Relaxed crystal structures

Co8Ni24Si32C (Cm), no spin, relaxed in r2SCAN:
{"group": "Cm", "cell": {"a": 10.452, "b": 12.86, "c": 11.355, "beta": 90.28}, "sites": [["C", "2a", 0.4924, 0, 0.9804], ["Co", "2a", 0.003, 0, 0.1567], ["Co", "2a", 0.4991, 0, 0.1556], ["Ni", "2a", 0.0037, 0, 0.6522], ["Ni", "2a", 0.502, 0, 0.654], ["Ni", "2a", 0.2432, 0, 0.0986], ["Ni", "2a", 0.7665, 0, 0.1055], ["Ni", "2a", 0.2493, 0, 0.5943], ["Ni", "2a", 0.7566, 0, 0.5981], ["Si", "2a", 0.0872, 0, 0.9629], ["Si", "2a", 0.6564, 0, 0.9412], ["Si", "2a", 0.0871, 0, 0.4599], ["Si", "2a", 0.5932, 0, 0.4645], ["Si", "2a", 0.3377, 0, 0.2855], ["Si", "2a", 0.8479, 0, 0.2934], ["Si", "2a", 0.3307, 0, 0.7867], ["Si", "2a", 0.8471, 0, 0.7918], ["Co", "4b", 0.0012, 0.2582, 0.1531], ["Ni", "4b", 0.0069, 0.2566, 0.6543], ["Ni", "4b", 0.2497, 0.2521, 0.096], ["Ni", "4b", 0.2542, 0.2499, 0.596], ["Si", "4b", 0.0799, 0.2551, 0.9591], ["Si", "4b", 0.0921, 0.2535, 0.4618], ["Si", "4b", 0.3402, 0.2479, 0.2854], ["Si", "4b", 0.3567, 0.2415, 0.7891], ["Co", "4b", 0.4971, 0.1063, 0.8498], ["Co", "4b", 0.9974, 0.122, 0.8455], ["Ni", "4b", 0.4959, 0.1217, 0.3459], ["Ni", "4b", 0.9962, 0.1299, 0.3472], ["Ni", "4b", 0.2395, 0.1325, 0.9045], ["Ni", "4b", 0.7573, 0.1425, 0.903], ["Ni", "4b", 0.2445, 0.1247, 0.4035], ["Ni", "4b", 0.7493, 0.1255, 0.4062], ["Si", "4b", 0.4016, 0.1235, 0.0379], ["Si", "4b", 0.9197, 0.1275, 0.0406], ["Si", "4b", 0.4074, 0.1227, 0.5359], ["Si", "4b", 0.912, 0.1282, 0.5397], ["Si", "4b", 0.1556, 0.1269, 0.7126], ["Si", "4b", 0.6616, 0.1234, 0.7154], ["Si", "4b", 0.1502, 0.1279, 0.2089], ["Si", "4b", 0.6569, 0.1222, 0.2127]]}

CoNi3Si4 (P21/m), relaxed in r2SCAN-L:
{"group": "P2_1/m", "cell": {"a": 5.157, "b": 3.26, "c": 11.418, "beta": 90.18}, "sites": [["Co", "2e", 0.0047, 0.25, 0.1541], ["Ni", "2e", 0.0078, 0.25, 0.6538], ["Ni", "2e", 0.5055, 0.25, 0.095], ["Ni", "2e", 0.5069, 0.25, 0.5968], ["Si", "2e", 0.1714, 0.25, 0.9621], ["Si", "2e", 0.1805, 0.25, 0.462], ["Si", "2e", 0.6814, 0.25, 0.2856], ["Si", "2e", 0.6911, 0.25, 0.7915]]}
